Relaxed structures from a DFT study of the etch step (*Ge)(*Si)SiF2 + F(g) → (*Ge)SiF3 + *Si• (F• breaking the Si-Si back bond; once the site has reacted with 1 F2) on Si0.5Ge0.5(100)-(2×1), with one F on each dimer atom

They can include metastable forms and reference structures, such as a clean host or a free molecule. Learned potentials proposed many of the starting structures, and made any amorphous part.

A slab (F11Ge28H16Si28, net moment 1 μB), relaxed in r2SCAN+rVV10 with the first 32 atoms held:
83
Lattice="11.0667 0 0 0 11.0667 0 0 0 25" pbc="T T F"
H 3.598 0.842 6.015
H 9.121 0.841 6.005
H 4.704 1.916 6.021
H 10.257 1.954 6.036
H 0.807 3.582 6.037
H 6.372 3.599 6.016
H 1.93 4.685 6.029
H 7.483 4.721 6.046
H 9.133 6.326 6.044
H 3.584 6.371 6
H 4.724 7.489 6.036
H 10.237 7.505 6.044
H 0.831 9.102 6.049
H 6.342 9.119 6.042
H 1.928 10.234 6.016
H 7.467 10.225 6.018
Ge 2.767 0 6.959
Ge 8.3 0 6.959
Si 0 2.767 6.959
Ge 5.533 2.767 6.959
Ge 2.767 5.533 6.959
Si 8.3 5.533 6.959
Si 0 8.3 6.959
Si 5.533 8.3 6.959
Si 1.383 1.383 8.343
Ge 6.917 1.383 8.343
Si 4.15 4.15 8.343
Ge 9.683 4.15 8.343
Si 1.383 6.917 8.343
Si 6.917 6.917 8.343
Ge 4.15 9.683 8.343
Ge 9.683 9.683 8.343
Si 5.535 0.013 9.722
Si 2.744 2.799 9.674
Si 0.051 5.515 9.692
Ge 5.53 5.531 9.725
Ge 2.747 8.277 9.743
Si 8.267 8.289 9.681
Ge 0 0.04 9.768
Ge 8.328 2.735 9.785
Ge 9.678 6.898 10.999
Ge 4.141 1.434 11.058
Si 1.369 4.116 11.089
Si 6.942 4.166 11.066
Si 1.4 9.698 11.075
Ge 6.901 9.664 11.11
Si 9.701 1.392 11.223
Ge 4.146 6.906 11.215
Si 8.281 5.526 12.375
Ge 11.044 8.327 12.405
Si 2.773 11.061 12.383
Si 0.049 2.766 12.531
Ge 5.582 2.849 12.486
Ge 2.691 5.47 12.587
Si 5.54 8.316 12.577
Ge 8.318 11.02 12.595
Si 7.008 6.905 13.739
Si 1.381 1.259 13.81
Ge 9.712 4.257 13.828
Si 4.103 9.735 13.823
Ge 6.8 1.33 13.946
Ge 1.29 6.946 13.943
Si 9.744 9.629 13.935
Ge 4.129 4.104 14.008
Si 4.963 0.393 15.142
Ge 3.202 2.111 15.094
Ge 8.431 2.662 15.14
Ge 8.776 7.759 15.095
Ge 2.236 8.885 15.06
Si 0.469 10.59 15.104
Si 10.538 6.043 15.177
F 9.676 1.464 15.495
F 4.64 7.002 15.536
Si 4.747 5.451 15.865
F 6.173 5.187 16.47
F 5.341 11.049 16.632
F 2.724 2.461 16.731
F 8.004 3.177 16.725
F 10.888 5.596 16.661
F 8.24 8.203 16.691
F 2.641 8.548 16.721
F 0.276 10.882 16.653
F 3.666 5.184 16.969

A slab (F11Ge28H16Si28), relaxed in r2SCAN+rVV10 with the first 32 atoms held:
83
Lattice="11.0667 0 0 0 11.0667 0 0 0 25" pbc="T T F"
H 3.598 0.842 6.015
H 9.121 0.841 6.005
H 4.704 1.916 6.021
H 10.257 1.954 6.036
H 0.807 3.582 6.037
H 6.372 3.599 6.016
H 1.93 4.685 6.029
H 7.483 4.721 6.046
H 9.133 6.326 6.044
H 3.584 6.371 6
H 4.724 7.489 6.036
H 10.237 7.505 6.044
H 0.831 9.102 6.049
H 6.342 9.119 6.042
H 1.928 10.234 6.016
H 7.467 10.225 6.018
Ge 2.767 0 6.959
Ge 8.3 0 6.959
Si 0 2.767 6.959
Ge 5.533 2.767 6.959
Ge 2.767 5.533 6.959
Si 8.3 5.533 6.959
Si 0 8.3 6.959
Si 5.533 8.3 6.959
Si 1.383 1.383 8.343
Ge 6.917 1.383 8.343
Si 4.15 4.15 8.343
Ge 9.683 4.15 8.343
Si 1.383 6.917 8.343
Si 6.917 6.917 8.343
Ge 4.15 9.683 8.343
Ge 9.683 9.683 8.343
Si 5.533 0.007 9.732
Si 2.746 2.797 9.674
Si 0.048 5.514 9.694
Ge 5.529 5.533 9.726
Ge 2.747 8.282 9.742
Si 8.265 8.289 9.683
Ge 0.001 0.038 9.767
Ge 8.329 2.737 9.783
Ge 9.677 6.903 10.999
Ge 4.141 1.437 11.068
Si 1.369 4.114 11.081
Si 6.958 4.182 11.061
Ge 6.897 9.648 11.125
Si 1.402 9.702 11.077
Si 9.701 1.389 11.218
Ge 4.146 6.916 11.213
Si 8.27 5.553 12.39
Ge 11.049 8.327 12.405
Si 2.773 11.06 12.398
Si 0.052 2.762 12.524
Ge 5.61 2.85 12.479
Ge 2.688 5.475 12.572
Si 5.557 8.279 12.617
Ge 8.318 11.015 12.594
Si 1.37 1.262 13.824
Ge 9.72 4.259 13.801
Si 6.943 6.813 13.823
Si 4.111 9.725 13.832
Ge 6.813 1.328 13.948
Ge 1.286 6.94 13.945
Si 9.73 9.612 13.931
Ge 4.162 4.135 13.976
Si 4.97 0.394 15.142
Ge 3.221 2.124 15.07
Ge 8.394 2.727 15.124
Ge 8.751 7.722 15.094
Ge 2.237 8.878 15.067
Si 0.459 10.576 15.112
Si 10.535 6.029 15.177
F 9.588 1.594 15.733
F 4.756 6.955 15.781
Si 4.376 5.427 15.96
F 7.773 3.488 16.544
F 2.88 5.452 16.46
F 5.343 0 16.637
F 2.822 2.556 16.713
F 10.872 5.574 16.661
F 8.297 8.224 16.698
F 2.641 8.555 16.731
F 0.249 10.88 16.656
F 5.3 4.804 17.054

A slab (F11Ge28H16Si28, net moment 1 μB), relaxed in r2SCAN+rVV10 with the first 32 atoms held:
83
Lattice="11.0667 0 0 0 11.0667 0 0 0 25" pbc="T T F"
H 3.598 0.842 6.015
H 9.121 0.841 6.005
H 4.704 1.916 6.021
H 10.257 1.954 6.036
H 0.807 3.582 6.037
H 6.372 3.599 6.016
H 1.93 4.685 6.029
H 7.483 4.721 6.046
H 9.133 6.326 6.044
H 3.584 6.371 6
H 4.724 7.489 6.036
H 10.237 7.505 6.044
H 0.831 9.102 6.049
H 6.342 9.119 6.042
H 1.928 10.234 6.016
H 7.467 10.225 6.018
Ge 2.767 0 6.959
Ge 8.3 0 6.959
Si 0 2.767 6.959
Ge 5.533 2.767 6.959
Ge 2.767 5.533 6.959
Si 8.3 5.533 6.959
Si 0 8.3 6.959
Si 5.533 8.3 6.959
Si 1.383 1.383 8.343
Ge 6.917 1.383 8.343
Si 4.15 4.15 8.343
Ge 9.683 4.15 8.343
Si 1.383 6.917 8.343
Si 6.917 6.917 8.343
Ge 4.15 9.683 8.343
Ge 9.683 9.683 8.343
Si 5.534 0.011 9.729
Si 2.746 2.797 9.672
Si 0.047 5.517 9.692
Ge 5.53 5.532 9.724
Ge 2.748 8.279 9.743
Si 8.265 8.291 9.681
Ge 0.002 0.038 9.766
Ge 8.33 2.734 9.783
Ge 9.679 6.906 10.999
Ge 4.141 1.439 11.067
Si 1.369 4.114 11.079
Si 6.951 4.173 11.06
Si 1.403 9.702 11.077
Ge 6.898 9.655 11.12
Si 9.702 1.387 11.219
Ge 4.143 6.906 11.213
Si 8.284 5.534 12.373
Ge 11.049 8.331 12.408
Si 2.773 11.061 12.394
Si 0.056 2.758 12.519
Ge 5.601 2.853 12.484
Ge 2.687 5.466 12.574
Si 5.54 8.299 12.593
Ge 8.32 11.016 12.595
Si 1.37 1.256 13.823
Ge 9.727 4.253 13.8
Si 6.997 6.878 13.767
Si 4.109 9.733 13.831
Ge 6.811 1.329 13.945
Ge 1.29 6.94 13.941
Si 9.736 9.62 13.942
Ge 4.136 4.109 13.989
Si 4.968 0.4 15.143
Ge 3.208 2.118 15.071
Ge 8.384 2.735 15.12
Ge 8.777 7.741 15.102
Ge 2.242 8.875 15.063
Si 0.463 10.578 15.111
Si 10.542 6.027 15.172
F 9.562 1.619 15.784
F 4.861 6.886 15.775
Si 4.363 5.394 15.972
F 2.86 5.518 16.435
F 7.727 3.544 16.5
F 5.34 0.002 16.637
F 2.797 2.564 16.709
F 10.869 5.572 16.658
F 8.274 8.192 16.706
F 2.673 8.543 16.719
F 0.259 10.89 16.654
F 5.218 4.732 17.099

A slab (F11Ge28H16Si28, net moment 1 μB), relaxed in r2SCAN+rVV10 with the first 32 atoms held:
83
Lattice="11.0667 0 0 0 11.0667 0 0 0 25" pbc="T T F"
H 3.598 0.842 6.015
H 9.121 0.841 6.006
H 4.704 1.916 6.021
H 10.257 1.954 6.036
H 0.807 3.582 6.037
H 6.372 3.599 6.017
H 1.93 4.685 6.029
H 7.483 4.721 6.046
H 9.133 6.326 6.044
H 3.584 6.371 6
H 4.724 7.488 6.036
H 10.237 7.505 6.044
H 0.831 9.102 6.049
H 6.342 9.119 6.042
H 1.928 10.234 6.017
H 7.467 10.225 6.018
Ge 2.767 0 6.959
Ge 8.3 0 6.959
Si 0 2.767 6.959
Ge 5.533 2.767 6.959
Ge 2.767 5.533 6.959
Si 8.3 5.533 6.959
Si 0 8.3 6.959
Si 5.533 8.3 6.959
Si 1.383 1.383 8.343
Ge 6.917 1.383 8.343
Si 4.15 4.15 8.343
Ge 9.683 4.15 8.343
Si 1.383 6.917 8.343
Si 6.917 6.917 8.343
Ge 4.15 9.683 8.343
Ge 9.683 9.683 8.343
Si 5.533 0.012 9.727
Si 2.745 2.8 9.674
Si 0.048 5.517 9.695
Ge 5.532 5.53 9.727
Ge 2.751 8.273 9.739
Si 8.263 8.294 9.684
Ge 0.001 0.037 9.763
Ge 8.325 2.737 9.782
Ge 9.674 6.903 11.001
Ge 4.143 1.44 11.064
Si 1.379 4.125 11.087
Si 6.948 4.169 11.071
Si 1.402 9.694 11.065
Ge 6.895 9.662 11.123
Si 9.699 1.388 11.211
Ge 4.144 6.904 11.216
Si 8.284 5.531 12.382
Ge 11.056 8.324 12.401
Si 2.776 11.049 12.373
Si 0.057 2.756 12.503
Ge 5.597 2.843 12.496
Ge 2.702 5.468 12.598
Si 5.537 8.302 12.593
Ge 8.322 11.023 12.597
Si 1.371 1.247 13.784
Ge 9.743 4.241 13.801
Si 6.986 6.879 13.768
Si 4.105 9.739 13.832
Si 9.73 9.605 13.925
Ge 6.819 1.325 13.965
Ge 4.154 4.11 14.016
Ge 1.293 6.947 13.95
Si 4.956 0.407 15.149
Ge 3.184 2.115 15.056
Ge 8.204 2.932 15.129
Ge 8.769 7.735 15.098
Ge 2.24 8.885 15.076
Si 0.449 10.587 15.081
Si 10.541 6.027 15.168
F 7.155 4.159 15.826
Si 4.414 5.252 16.086
F 5.228 6.605 16.1
F 2.907 5.656 16.352
F 9.008 2.231 16.49
F 5.314 0.002 16.644
F 0.138 11.02 16.579
F 2.678 2.542 16.672
F 10.862 5.581 16.659
F 8.292 8.2 16.706
F 2.707 8.569 16.724
F 4.894 4.352 17.27
